Relaxed structures from a DFT study of the reaction OH* + aniline → NHPh* + H2O (surface group's replacement) on hydroxylated β-Ga2O3(010), with 5.8 terminal OH and 5.8 bridging OH per nm²

They can include metastable forms and reference structures, such as a clean host or a free molecule. Learned potentials proposed many of the starting structures, and made any amorphous part.

A slab (C6Ga48H39NO88), relaxed in r2SCAN+rVV10 with the first 64 atoms held:
182
Lattice="11.595 0 0 -2.9132 11.8541 0 0 0 30" pbc="T T F"
H 0.086 2.013 6
H 5.876 2.017 6.003
H 3.481 5.823 6.08
H 9.279 5.826 6.08
H 0.776 6.104 6.14
H 6.575 6.106 6.142
H 3.143 9.469 6.338
H 8.938 9.467 6.337
O 2.661 6.245 6.365
O 8.458 6.245 6.366
O -0.102 5.953 6.536
O 5.697 5.956 6.537
O 2.764 10.25 6.752
O 8.56 10.249 6.75
O -0.211 1.915 6.909
O 5.583 1.913 6.912
H -0.789 7.461 7.335
H 5.008 7.463 7.335
H 4.661 0.448 7.402
H 10.461 0.448 7.402
H -1.98 11.414 7.382
H 3.818 11.414 7.382
H 4.384 3.201 7.571
H 10.173 3.206 7.567
Ga 0.117 4.928 8.009
Ga 5.914 4.929 8.009
Ga 2.827 6.977 7.999
Ga 8.624 6.977 8
O 1.466 0.061 8.066
O 7.263 0.061 8.067
O -1.32 7.886 8.054
O 4.477 7.888 8.054
O 1.3 11.826 8.139
O 7.098 11.827 8.137
O 1.547 3.789 8.156
O 7.344 3.789 8.156
O 4.306 3.982 8.152
O 10.102 3.982 8.155
O 1.374 8.075 8.207
O 7.172 8.075 8.207
Ga 1.709 9.922 8.244
Ga 7.506 9.922 8.243
Ga 1.116 1.959 8.26
Ga 6.912 1.959 8.261
Ga 2.921 4.041 9.534
Ga 8.717 4.042 9.535
Ga 4.236 1.048 9.645
Ga 10.034 1.049 9.644
O 2.686 2.036 9.598
O 8.483 2.036 9.598
O 0.06 5.902 9.586
O 5.857 5.903 9.587
O 2.857 5.961 9.554
O 8.654 5.961 9.555
Ga -0.029 7.827 9.558
Ga 5.768 7.827 9.558
O 0.17 9.835 9.603
O 5.967 9.835 9.604
Ga -1.381 10.825 9.586
Ga 4.416 10.825 9.586
O 2.834 9.941 9.747
O 8.632 9.941 9.747
O 0.026 1.931 9.768
O 5.823 1.93 9.769
O 9.947 3.977 11.046
O -1.296 7.881 11.038
O 4.505 7.876 11.04
O 1.543 3.85 11.141
O 7.336 3.849 11.133
O 4.142 3.984 11.066
Ga -0.032 4.832 11.064
Ga 5.755 4.84 11.073
Ga 2.897 6.997 11.076
Ga 8.694 7.002 11.071
O 1.328 8.01 11.136
O 7.128 8.012 11.137
O 4.277 0.045 11.186
O 10.073 0.051 11.188
Ga 1.332 1.877 11.221
Ga 7.124 1.869 11.221
Ga 1.549 9.99 11.209
Ga 7.348 9.994 11.209
O -1.399 11.818 11.156
O 4.394 11.815 11.157
Ga 2.989 4.047 12.608
Ga 8.775 4.042 12.553
O 0.041 5.902 12.564
O 5.837 5.895 12.58
O 2.81 5.967 12.602
O 8.608 5.958 12.59
Ga -0.126 7.817 12.557
Ga 5.676 7.816 12.562
O 0.092 9.795 12.646
O 5.896 9.801 12.638
Ga 4.35 1.066 12.726
Ga 10.153 1.071 12.729
O 0.174 1.928 12.746
O 5.963 1.932 12.743
O 2.776 2.061 12.657
O 8.57 2.063 12.662
O 2.716 9.916 12.733
O 8.515 9.94 12.736
Ga -1.472 10.818 12.71
Ga 4.321 10.801 12.703
O 10.074 4.017 14.004
O -1.408 7.84 14.019
O 4.397 7.874 14.02
O 4.236 4.032 14.079
Ga 0.077 4.89 14.075
Ga 5.835 4.887 14.107
Ga 2.823 6.968 14.142
Ga 8.596 6.961 14.129
O 7.054 7.957 14.145
O 4.28 0 14.222
O 10.071 0.026 14.245
O 1.621 3.909 14.195
O 7.408 3.906 14.184
O 1.247 7.937 14.166
Ga 1.456 9.942 14.219
Ga 7.253 9.957 14.216
Ga 1.428 1.903 14.257
Ga 7.197 1.884 14.26
O -1.445 11.829 14.266
O 4.366 11.817 14.252
Ga 8.948 3.995 15.489
Ga -0.286 7.856 15.519
Ga 5.523 7.862 15.526
O 2.829 2.106 15.588
O 8.59 2.15 15.625
O 0.103 5.936 15.626
O 5.94 5.989 15.596
O 0.05 9.701 15.587
O 5.865 9.707 15.583
O 5.851 1.918 15.664
O 0.016 2 15.666
Ga 3.156 3.999 15.677
O 8.66 5.899 15.672
O 2.913 5.963 15.7
O 2.754 9.877 15.732
O 8.554 9.872 15.729
Ga 4.243 0.981 15.79
Ga 10.017 1.006 15.809
Ga -1.399 10.802 15.805
Ga 4.402 10.792 15.794
H -0.257 2.861 16.049
H 5.69 2.762 16.155
H -0.479 5.503 16.292
H 5.511 5.463 16.319
H 9.184 6.399 16.361
H 3.453 6.486 16.363
H 8.012 10.266 16.45
H 2.219 10.293 16.451
O 4.741 4.024 16.776
O 10.287 4.053 16.844
O -1.317 7.516 17.031
O 4.508 7.569 17.059
H 1.261 3.116 17.173
H 1.196 4.781 17.238
O 10.251 0.004 17.296
N 1.793 3.966 17.344
O 1.515 11.803 17.268
H -1.708 8.298 17.431
H 4.136 8.369 17.441
O 4.579 11.507 17.437
O -1.304 11.558 17.442
H 6.7 0.136 17.701
H 10.006 3.838 17.738
H 4.584 3.969 17.724
H 0.64 11.631 17.653
H 6.457 11.68 17.674
H -2.188 11.835 17.724
H 2.468 1.757 18.629
C 2.432 3.906 18.618
H 2.575 6.041 18.821
C 2.762 2.662 19.152
C 2.816 5.079 19.26
C 3.482 2.601 20.337
C 3.533 5.004 20.447
H 3.745 1.634 20.748
H 3.836 5.917 20.943
C 3.871 3.768 20.987
H 4.435 3.714 21.909

A slab (C6Ga48H39NO88), relaxed in r2SCAN+rVV10 with the first 64 atoms held:
182
Lattice="11.595 0 0 -2.9132 11.8541 0 0 0 30" pbc="T T F"
H 0.086 2.013 6
H 5.876 2.017 6.003
H 3.481 5.823 6.08
H 9.279 5.826 6.08
H 0.776 6.104 6.14
H 6.575 6.106 6.142
H 3.143 9.469 6.338
H 8.938 9.467 6.337
O 2.661 6.245 6.365
O 8.458 6.245 6.366
O -0.102 5.953 6.536
O 5.697 5.956 6.537
O 2.764 10.25 6.752
O 8.56 10.249 6.75
O -0.211 1.915 6.909
O 5.583 1.913 6.912
H -0.789 7.461 7.335
H 5.008 7.463 7.335
H 4.661 0.448 7.402
H 10.461 0.448 7.402
H -1.98 11.414 7.382
H 3.818 11.414 7.382
H 4.384 3.201 7.571
H 10.173 3.206 7.567
Ga 0.117 4.928 8.009
Ga 5.914 4.929 8.009
Ga 2.827 6.977 7.999
Ga 8.624 6.977 8
O 1.466 0.061 8.066
O 7.263 0.061 8.067
O -1.32 7.886 8.054
O 4.477 7.888 8.054
O 1.3 11.826 8.139
O 7.098 11.827 8.137
O 1.547 3.789 8.156
O 7.344 3.789 8.156
O 4.306 3.982 8.152
O 10.102 3.982 8.155
O 1.374 8.075 8.207
O 7.172 8.075 8.207
Ga 1.709 9.922 8.244
Ga 7.506 9.922 8.243
Ga 1.116 1.959 8.26
Ga 6.912 1.959 8.261
Ga 2.921 4.041 9.534
Ga 8.717 4.042 9.535
Ga 4.236 1.048 9.645
Ga 10.034 1.049 9.644
O 2.686 2.036 9.598
O 8.483 2.036 9.598
O 0.06 5.902 9.586
O 5.857 5.903 9.587
O 2.857 5.961 9.554
O 8.654 5.961 9.555
Ga -0.029 7.827 9.558
Ga 5.768 7.827 9.558
O 0.17 9.835 9.603
O 5.967 9.835 9.604
Ga -1.381 10.825 9.586
Ga 4.416 10.825 9.586
O 2.834 9.941 9.747
O 8.632 9.941 9.747
O 0.026 1.931 9.768
O 5.823 1.93 9.769
O 9.946 3.976 11.047
O -1.293 7.887 11.037
O 4.507 7.875 11.043
O 1.54 3.849 11.137
O 7.339 3.847 11.13
O 4.149 3.983 11.053
Ga -0.038 4.837 11.069
Ga 5.763 4.842 11.075
Ga 2.895 7.006 11.065
Ga 8.699 7.004 11.071
O 1.329 8.018 11.134
O 7.128 8.01 11.142
O 10.075 0.046 11.188
O 4.274 0.051 11.189
Ga 1.328 1.872 11.223
Ga 7.126 1.869 11.22
Ga 1.548 9.995 11.208
Ga 7.346 9.99 11.215
O -1.405 11.817 11.155
O 4.396 11.813 11.157
Ga 2.983 4.048 12.57
Ga 8.781 4.041 12.565
O 0.043 5.908 12.565
O 5.845 5.887 12.592
O 2.809 5.966 12.583
O 8.618 5.96 12.586
Ga -0.129 7.825 12.563
Ga 5.676 7.806 12.567
O 0.087 9.814 12.642
Ga 4.349 1.069 12.731
Ga 10.154 1.06 12.734
O 0.174 1.92 12.749
O 5.965 1.93 12.745
O 2.774 2.067 12.659
O 8.574 2.051 12.657
O 5.894 9.79 12.65
O 2.707 9.941 12.739
Ga -1.485 10.819 12.711
Ga 4.326 10.803 12.706
O 8.503 9.938 12.75
O 4.262 4.019 14.033
O 10.091 4.004 13.998
O -1.427 7.86 14.013
O 4.393 7.852 14.02
Ga 5.876 4.849 14.106
Ga 0.071 4.908 14.09
Ga 8.602 6.941 14.137
Ga 2.789 6.995 14.103
O 1.226 7.963 14.131
Ga 7.218 1.892 14.247
O 1.621 3.917 14.19
O 7.455 3.911 14.15
O 7.048 7.929 14.182
Ga 1.431 9.969 14.215
Ga 7.25 9.953 14.242
O 4.277 0.044 14.26
O 10.064 0.026 14.254
Ga 1.412 1.898 14.269
O -1.43 11.83 14.26
O 4.374 11.815 14.258
Ga 3.158 4.025 15.539
Ga 9.017 3.988 15.529
Ga 5.515 7.825 15.528
Ga -0.316 7.862 15.526
O 5.841 2.059 15.617
O 2.804 2.17 15.617
O 8.581 2.159 15.641
O 5.877 5.904 15.636
O 0.097 5.981 15.602
O 2.817 5.957 15.643
O 0.051 9.702 15.593
O 5.85 9.679 15.59
O 0.041 1.934 15.678
O 8.651 5.877 15.68
O 2.745 9.85 15.705
Ga 10.011 1.018 15.82
Ga 4.26 1.076 15.806
O 8.549 9.918 15.763
Ga -1.389 10.82 15.812
Ga 4.395 10.771 15.787
H -0.089 2.761 16.196
H -0.353 5.457 16.315
H 5.351 5.457 16.337
H 3.352 6.461 16.317
H 9.175 6.39 16.365
H 2.214 10.224 16.439
H 6.23 2.233 16.521
H 8.008 10.348 16.473
O 10.427 4.03 16.788
O 4.48 7.516 17.044
O -1.393 7.553 17.012
O 4.187 4.208 17.1
O 4.504 0.091 17.31
H -1.839 8.341 17.336
O 7.266 11.818 17.278
O 4.448 11.486 17.442
O -1.162 11.564 17.434
H 4.143 8.312 17.464
H 1.008 0.269 17.685
H 10.174 4.033 17.721
H 3.751 4.788 17.734
H 3.541 11.712 17.698
H 6.39 11.659 17.666
H 0.705 11.764 17.678
H 5.463 3.223 18.104
N 6.281 2.628 18.239
H 6.75 5.24 18.251
H 6.04 1.743 18.662
C 7.536 4.647 18.708
C 7.399 3.255 18.784
C 8.659 5.269 19.237
H 8.755 6.346 19.169
H 8.333 1.421 19.397
C 8.423 2.501 19.367
C 9.668 4.519 19.837
C 9.54 3.132 19.893
H 10.322 2.533 20.345
H -1.055 5.01 20.251

A slab (C6Ga48H39NO88), relaxed in r2SCAN+rVV10 with the first 64 atoms held:
182
Lattice="11.595 0 0 -2.9132 11.8541 0 0 0 30" pbc="T T F"
H 0.086 2.013 6
H 5.876 2.017 6.003
H 3.481 5.823 6.08
H 9.279 5.826 6.08
H 0.776 6.104 6.14
H 6.575 6.106 6.142
H 3.143 9.469 6.338
H 8.938 9.467 6.337
O 2.661 6.245 6.366
O 8.458 6.245 6.366
O -0.102 5.953 6.536
O 5.697 5.956 6.538
O 8.56 10.249 6.75
O 2.764 10.25 6.752
O -0.211 1.915 6.909
O 5.583 1.913 6.912
H -0.789 7.461 7.334
H 5.008 7.463 7.335
H 4.661 0.448 7.402
H 10.461 0.448 7.402
H -1.98 11.414 7.382
H 3.818 11.414 7.382
H 4.384 3.201 7.571
H 10.173 3.206 7.567
Ga 0.117 4.928 8.009
Ga 5.914 4.929 8.009
Ga 2.827 6.977 7.999
Ga 8.624 6.977 8
O 1.466 0.061 8.066
O 7.262 0.062 8.067
O -1.32 7.886 8.054
O 4.476 7.888 8.054
O 1.3 11.826 8.138
O 7.098 11.827 8.137
O 1.547 3.789 8.156
O 7.344 3.789 8.156
O 4.306 3.982 8.152
O 10.102 3.982 8.155
O 1.374 8.075 8.206
O 7.172 8.075 8.206
Ga 1.709 9.922 8.244
Ga 7.506 9.922 8.244
Ga 1.116 1.959 8.26
Ga 6.912 1.959 8.261
Ga 2.921 4.041 9.534
Ga 8.717 4.042 9.535
Ga 4.236 1.048 9.644
Ga 10.034 1.049 9.644
O 2.686 2.036 9.598
O 8.483 2.036 9.598
O 0.06 5.902 9.586
O 5.857 5.903 9.587
O 2.857 5.961 9.554
O 8.654 5.961 9.554
Ga -0.03 7.827 9.558
Ga 5.768 7.827 9.558
O 0.17 9.834 9.603
O 5.967 9.835 9.604
Ga -1.381 10.825 9.586
Ga 4.416 10.825 9.586
O 2.834 9.941 9.747
O 8.632 9.941 9.747
O 0.026 1.931 9.768
O 5.823 1.93 9.769
O -1.295 7.881 11.038
O 4.506 7.88 11.039
O 1.543 3.851 11.139
O 7.337 3.85 11.136
O 4.143 3.987 11.067
O 9.946 3.98 11.054
Ga -0.034 4.837 11.072
Ga 5.757 4.842 11.078
Ga 2.9 7 11.071
Ga 8.694 7.002 11.068
O 1.329 8.007 11.136
O 7.126 8.012 11.136
O -1.4 11.822 11.147
O 4.277 0.044 11.185
O 10.074 0.052 11.189
Ga 1.33 1.881 11.217
Ga 7.124 1.874 11.223
Ga 1.551 9.987 11.21
Ga 7.341 9.995 11.206
O 4.391 11.818 11.155
O 2.78 2.058 12.649
Ga 8.778 4.042 12.57
Ga 2.991 4.054 12.609
O 0.037 5.896 12.581
O 5.833 5.894 12.588
O 2.809 5.973 12.596
O 8.61 5.958 12.585
Ga -0.125 7.81 12.559
Ga 5.674 7.818 12.564
O 0.097 9.788 12.641
O 5.892 9.813 12.636
Ga 4.357 1.063 12.726
Ga 10.15 1.067 12.733
O 0.17 1.932 12.749
O 5.966 1.935 12.748
O 8.571 2.063 12.661
O 2.713 9.919 12.738
O 8.505 9.941 12.734
Ga -1.472 10.797 12.681
Ga 4.316 10.81 12.706
O 10.076 3.996 14.029
O -1.418 7.858 14.01
O 4.39 7.89 14.012
O 4.227 4.029 14.086
Ga 0.073 4.874 14.097
Ga 5.83 4.879 14.114
Ga 2.818 6.982 14.129
Ga 8.584 6.977 14.11
O 7.039 7.968 14.135
O 4.292 0.005 14.229
Ga 1.45 1.893 14.221
O 1.624 3.905 14.176
O 7.411 3.909 14.192
O 1.235 7.942 14.174
Ga 1.451 9.944 14.227
Ga 7.236 9.972 14.212
O -1.408 11.81 14.218
O 10.081 0.046 14.263
Ga 7.215 1.898 14.266
O 4.368 11.828 14.254
Ga 8.968 4.016 15.533
Ga -0.308 7.842 15.519
Ga 5.511 7.865 15.522
O 2.823 2.102 15.589
O 8.621 2.164 15.62
O 0.065 5.926 15.645
O 8.622 5.93 15.647
O 5.913 5.988 15.601
O 0.042 9.695 15.609
O 5.858 9.71 15.582
O 0.149 1.916 15.746
O 5.866 1.933 15.681
Ga 3.114 4.002 15.677
O 2.908 5.986 15.683
O 2.752 9.891 15.739
O 8.543 9.867 15.738
Ga 4.255 1.002 15.788
Ga 10.061 1.064 15.827
Ga -1.411 10.792 15.752
Ga 4.405 10.806 15.797
H 5.69 2.778 16.166
H -0.527 5.454 16.297
H 5.472 5.473 16.323
H 9.158 6.433 16.327
H 3.45 6.51 16.347
H 0.698 1.444 16.413
H 7.991 10.307 16.429
H 2.216 10.304 16.46
O 4.684 4.022 16.793
O 10.162 4.171 16.973
O -1.382 7.543 17.013
H 0.912 3.497 17.061
H 1.342 5.078 17.15
O 4.49 7.579 17.054
N 1.688 4.129 17.263
H -1.872 8.322 17.294
O -1.454 11.791 17.281
O 1.494 11.813 17.264
O 7.332 11.837 17.277
H 4.1 8.378 17.419
O 4.591 11.512 17.443
H 6.741 0.187 17.702
H 4.512 3.964 17.738
H -2.324 11.686 17.703
H 0.624 11.674 17.664
H 6.442 11.685 17.651
H 9.757 4.45 17.799
H 2.033 1.778 18.462
C 2.256 3.914 18.555
H 2.673 6.001 18.87
C 2.4 2.619 19.041
C 2.763 4.997 19.271
C 3.044 2.414 20.255
C 3.407 4.778 20.482
H 3.16 1.404 20.628
C 3.551 3.487 20.978
H 3.802 5.623 21.033
H 4.056 3.319 21.921

A slab (C6Ga48H37NO87), relaxed in r2SCAN+rVV10 with the first 64 atoms held:
179
Lattice="11.595 0 0 -2.9132 11.8541 0 0 0 30" pbc="T T F"
H 0.086 2.013 6
H 5.876 2.017 6.003
H 3.481 5.823 6.08
H 9.279 5.826 6.08
H 0.776 6.104 6.14
H 6.575 6.106 6.142
H 3.143 9.469 6.338
H 8.938 9.467 6.337
O 2.661 6.245 6.365
O 8.458 6.245 6.366
O -0.102 5.953 6.536
O 5.697 5.956 6.537
O 2.764 10.25 6.752
O 8.56 10.249 6.75
O -0.211 1.915 6.909
O 5.583 1.913 6.912
H -0.789 7.461 7.335
H 5.008 7.463 7.335
H 4.661 0.448 7.402
H 10.461 0.448 7.402
H -1.98 11.414 7.382
H 3.818 11.414 7.382
H 4.384 3.201 7.571
H 10.173 3.206 7.567
Ga 0.117 4.928 8.009
Ga 5.914 4.929 8.009
Ga 2.827 6.977 7.999
Ga 8.624 6.977 8
O 1.466 0.061 8.066
O 7.263 0.061 8.067
O -1.32 7.886 8.054
O 4.477 7.888 8.054
O 1.3 11.826 8.139
O 7.098 11.827 8.137
O 1.547 3.789 8.156
O 7.344 3.789 8.156
O 4.306 3.982 8.152
O 10.102 3.982 8.155
O 1.374 8.075 8.207
O 7.172 8.075 8.207
Ga 1.709 9.922 8.244
Ga 7.506 9.922 8.243
Ga 1.116 1.959 8.26
Ga 6.912 1.959 8.261
Ga 2.921 4.041 9.534
Ga 8.717 4.042 9.535
Ga 4.236 1.048 9.645
Ga 10.034 1.049 9.644
O 2.686 2.036 9.598
O 8.483 2.036 9.598
O 0.06 5.902 9.586
O 5.857 5.903 9.587
O 2.857 5.961 9.554
O 8.654 5.961 9.555
Ga -0.029 7.827 9.558
Ga 5.768 7.827 9.558
O 0.17 9.835 9.603
O 5.967 9.835 9.604
Ga -1.381 10.825 9.586
Ga 4.416 10.825 9.586
O 2.834 9.941 9.747
O 8.632 9.941 9.747
O 0.026 1.931 9.768
O 5.823 1.93 9.769
O 9.945 3.982 11.049
O -1.291 7.878 11.041
O 1.543 3.851 11.131
O 7.335 3.853 11.129
O 4.149 3.984 11.051
Ga -0.035 4.835 11.064
Ga 5.759 4.85 11.08
Ga 2.904 7.005 11.069
Ga 8.694 7.006 11.07
O 4.512 7.879 11.056
O 1.331 8.011 11.138
O 7.128 8.012 11.144
O 4.28 0.043 11.185
O 10.071 0.046 11.186
Ga 1.33 1.869 11.218
Ga 7.125 1.873 11.219
Ga 1.551 9.988 11.213
Ga 7.347 9.988 11.213
O -1.4 11.812 11.158
O 4.39 11.817 11.153
O 2.777 2.058 12.645
O 8.571 2.066 12.648
Ga 2.982 4.047 12.567
Ga 8.769 4.05 12.558
O 0.06 5.9 12.567
O 5.845 5.9 12.591
O 2.831 5.971 12.591
O 8.61 5.967 12.59
Ga -0.121 7.814 12.561
Ga 5.674 7.815 12.597
O 5.894 9.793 12.643
Ga 4.351 1.066 12.722
Ga 10.15 1.073 12.724
O 0.173 1.927 12.736
O 5.958 1.943 12.744
O 0.092 9.792 12.65
O 2.713 9.918 12.744
O 8.509 9.932 12.747
Ga -1.476 10.81 12.713
Ga 4.323 10.803 12.7
O 4.279 4.003 14.009
O 10.075 4.028 14.003
O -1.406 7.814 14.022
Ga 0.081 4.869 14.068
Ga 5.868 4.886 14.118
Ga 2.831 6.986 14.125
Ga 8.586 6.959 14.136
O 4.413 7.853 14.087
O 4.275 0.031 14.236
O 10.084 0.047 14.245
Ga 1.429 1.892 14.248
Ga 7.2 1.899 14.242
O 1.627 3.885 14.16
O 7.432 3.913 14.16
O 1.248 7.941 14.18
O 7.039 7.946 14.197
Ga 1.449 9.963 14.233
Ga 7.24 9.973 14.229
O 4.377 11.83 14.227
O -1.43 11.828 14.26
Ga 3.229 3.982 15.545
Ga 8.983 4 15.512
Ga -0.303 7.868 15.524
O 0.04 1.977 15.634
O 2.827 2.147 15.608
O 8.594 2.17 15.607
O 0.148 5.919 15.642
O 2.743 5.895 15.65
O 5.815 5.923 15.632
Ga 5.539 7.865 15.622
O 0.037 9.704 15.575
O 5.854 9.749 15.563
O 5.894 1.946 15.749
O 8.63 5.895 15.68
O 2.741 9.902 15.741
O 8.548 9.884 15.729
Ga 4.254 1.011 15.814
Ga 10.021 1.038 15.808
Ga -1.406 10.814 15.812
Ga 4.387 10.807 15.784
H 1.795 5.931 15.915
H 0.015 2.734 16.243
H -0.38 5.421 16.331
H 6.446 1.497 16.445
H 5.334 5.44 16.36
H 9.159 6.392 16.366
H 8.016 10.295 16.45
H 2.21 10.301 16.473
O 10.319 4.081 16.859
O 4.263 4.286 17.037
O -1.317 7.505 17.027
O 7.331 0.141 17.16
O 10.283 0.028 17.281
H 3.956 7.131 17.326
N 4.764 7.744 17.331
O 1.457 11.821 17.277
H 4.708 3.5 17.364
H -1.667 8.285 17.468
O -1.282 11.507 17.464
H 0.563 11.705 17.648
H 0.798 0.056 17.737
H 6.517 11.697 17.704
H 10.024 4.117 17.772
H 3.944 11.653 17.932
C 4.678 8.732 18.29
H 6.793 9.107 18.317
H 2.544 8.602 18.546
C 5.834 9.396 18.737
C 3.452 9.097 18.877
C 5.766 10.375 19.715
C 3.39 10.08 19.855
H 6.678 10.859 20.045
H 2.428 10.346 20.278
C 4.544 10.733 20.281
H 4.493 11.499 21.044

A slab (C6Ga48H37NO87), relaxed in r2SCAN+rVV10 with the first 64 atoms held:
179
Lattice="11.595 0 0 -2.9132 11.8541 0 0 0 30" pbc="T T F"
H 0.086 2.013 6
H 5.876 2.017 6.003
H 3.481 5.823 6.08
H 9.279 5.826 6.08
H 0.776 6.104 6.14
H 6.575 6.106 6.142
H 3.143 9.469 6.338
H 8.938 9.467 6.337
O 2.661 6.245 6.365
O 8.458 6.245 6.366
O -0.102 5.953 6.536
O 5.697 5.956 6.537
O 2.764 10.25 6.752
O 8.56 10.249 6.75
O -0.211 1.915 6.909
O 5.583 1.913 6.912
H -0.789 7.461 7.335
H 5.008 7.463 7.335
H 4.661 0.448 7.402
H 10.461 0.448 7.402
H -1.98 11.414 7.382
H 3.818 11.414 7.382
H 4.384 3.201 7.571
H 10.173 3.206 7.567
Ga 0.117 4.928 8.009
Ga 5.914 4.929 8.009
Ga 2.827 6.977 7.999
Ga 8.624 6.977 8
O 1.466 0.061 8.066
O 7.263 0.061 8.067
O -1.32 7.886 8.054
O 4.477 7.888 8.054
O 1.3 11.826 8.139
O 7.098 11.827 8.137
O 1.547 3.789 8.156
O 7.344 3.789 8.156
O 4.306 3.982 8.152
O 10.102 3.982 8.155
O 1.374 8.075 8.207
O 7.172 8.075 8.207
Ga 1.709 9.922 8.244
Ga 7.506 9.922 8.243
Ga 1.116 1.959 8.26
Ga 6.912 1.959 8.261
Ga 2.921 4.041 9.534
Ga 8.717 4.042 9.535
Ga 4.236 1.048 9.645
Ga 10.034 1.049 9.644
O 2.686 2.036 9.598
O 8.483 2.036 9.598
O 0.06 5.902 9.586
O 5.857 5.903 9.587
O 2.857 5.961 9.554
O 8.654 5.961 9.555
Ga -0.029 7.827 9.558
Ga 5.768 7.827 9.558
O 0.17 9.835 9.603
O 5.967 9.835 9.604
Ga -1.381 10.825 9.586
Ga 4.416 10.825 9.586
O 2.834 9.941 9.747
O 8.632 9.941 9.747
O 0.026 1.931 9.768
O 5.823 1.93 9.769
O -1.29 7.877 11.042
O 1.544 3.851 11.132
O 7.334 3.852 11.129
O 4.149 3.982 11.05
O 9.945 3.981 11.05
Ga -0.036 4.834 11.065
Ga 5.759 4.848 11.077
Ga 2.903 7.005 11.069
Ga 8.694 7.006 11.072
O 4.511 7.879 11.057
O 1.331 8.01 11.139
O 7.127 8.012 11.142
O 4.278 0.042 11.186
O 10.072 0.047 11.186
Ga 1.333 1.87 11.217
Ga 7.125 1.872 11.218
Ga 1.55 9.987 11.212
Ga 7.344 9.989 11.208
O -1.399 11.813 11.157
O 4.39 11.816 11.155
O 2.778 2.056 12.649
O 8.571 2.063 12.647
Ga 2.983 4.046 12.567
Ga 8.77 4.051 12.56
O 0.059 5.895 12.569
O 5.838 5.901 12.586
O 2.832 5.971 12.592
O 8.607 5.967 12.592
Ga -0.124 7.81 12.566
Ga 5.675 7.816 12.597
O 5.891 9.798 12.636
Ga 4.35 1.06 12.726
Ga 10.155 1.078 12.721
O 0.177 1.929 12.737
O 5.959 1.935 12.746
O 0.089 9.794 12.652
O 2.711 9.922 12.743
O 8.507 9.937 12.74
Ga -1.478 10.812 12.712
Ga 4.32 10.807 12.706
O 4.279 3.999 14.008
O 10.076 4.02 14.007
O -1.412 7.813 14.022
O 7.433 3.907 14.15
Ga 0.079 4.87 14.075
Ga 5.87 4.881 14.107
Ga 2.82 6.987 14.124
Ga 8.577 6.958 14.141
O 4.401 7.863 14.09
O 4.278 0.025 14.245
O 10.092 0.056 14.245
Ga 7.209 1.895 14.236
O 1.628 3.885 14.167
O 1.236 7.938 14.172
O 7.03 7.946 14.183
Ga 1.441 9.953 14.226
Ga 7.238 9.983 14.212
O 4.37 11.826 14.242
Ga 1.432 1.892 14.251
O -1.426 11.826 14.263
Ga 3.227 3.988 15.542
Ga 8.981 4.003 15.517
Ga -0.328 7.869 15.537
O 5.862 9.764 15.538
O 0.046 1.975 15.64
O 2.834 2.148 15.613
O 8.581 2.169 15.615
O 0.152 5.925 15.642
O 5.813 5.919 15.616
Ga 5.529 7.879 15.607
O 0.041 9.701 15.59
O 5.893 1.955 15.747
O 2.755 5.904 15.654
O 8.618 5.889 15.677
O 2.751 9.857 15.716
O 8.574 9.855 15.683
Ga 4.255 1.009 15.817
Ga 10.023 1.045 15.808
Ga -1.404 10.814 15.818
Ga 4.385 10.789 15.797
H 1.814 5.947 15.937
H 0.022 2.728 16.254
H -0.379 5.427 16.328
H 5.332 5.426 16.334
H 6.458 1.552 16.447
H 9.15 6.39 16.369
H 8.043 10.085 16.467
H 2.212 10.189 16.466
O 10.32 4.077 16.858
O 4.265 4.287 17.04
O -1.351 7.456 17.016
O 7.283 0.021 17.256
O 10.198 0.096 17.327
H 4.722 3.497 17.345
O 1.489 11.843 17.301
N 4.926 7.837 17.409
H 4.298 7.047 17.53
H -1.772 8.17 17.506
O -1.288 11.526 17.46
H 9.328 0.023 17.748
H 0.798 0.094 17.727
H 0.602 11.721 17.686
H 10.02 4.182 17.766
H 3.584 11.696 17.792
H 6.725 9.693 17.92
C 6.001 7.713 18.303
C 6.918 8.767 18.448
H 5.501 5.738 18.99
C 6.208 6.558 19.073
C 8.017 8.652 19.287
H 8.698 9.494 19.385
C 7.305 6.454 19.919
C 8.23 7.489 20.022
H 7.438 5.552 20.505
H 9.086 7.401 20.68
